Relaxed structures: Fm-3m Ar(100) on Pnna GeAsSe(001)

4 cells of Ar(100) on 1 of GeAsSe(001), with [001] along [100]; the film is strained by −1.6% and −1.7% in the plane and +2.8% along its normal. The learned potential PET-MAD placed the film on the substrate, for up to three pairs of terminations. DFT then relaxed up to 6 Å on each side of the interface, with the rest of the substrate held and the rest of the film rigid, and the same atoms of each slab alone.

The strained slab of Fm-3m Ar(100) alone (Ar28), relaxed in r2SCAN+rVV10:
28
Lattice="5.0911 0 0 0 10.1889 0 0 0 30.24" pbc="T T F"
Ar 5.085 1.268 6.875
Ar 2.546 3.814 6.876
Ar 5.088 6.359 6.875
Ar 2.545 8.906 6.874
Ar 2.551 1.278 9.657
Ar 0.009 3.825 9.656
Ar 2.554 6.37 9.655
Ar 0.007 8.917 9.658
Ar 0.029 1.292 12.433
Ar 2.574 3.84 12.433
Ar 0.029 6.387 12.433
Ar 2.574 8.934 12.433
Ar 2.574 1.292 15.094
Ar 0.029 3.84 15.094
Ar 2.574 6.387 15.094
Ar 0.029 8.934 15.094
Ar 0.029 1.292 17.755
Ar 2.574 3.84 17.755
Ar 0.029 6.387 17.755
Ar 2.574 8.934 17.755
Ar 2.567 1.285 20.591
Ar 0.022 3.832 20.591
Ar 2.567 6.379 20.591
Ar 0.022 8.926 20.591
Ar 0.01 1.271 23.366
Ar 2.556 3.818 23.366
Ar 0.01 6.365 23.366
Ar 2.556 8.912 23.366
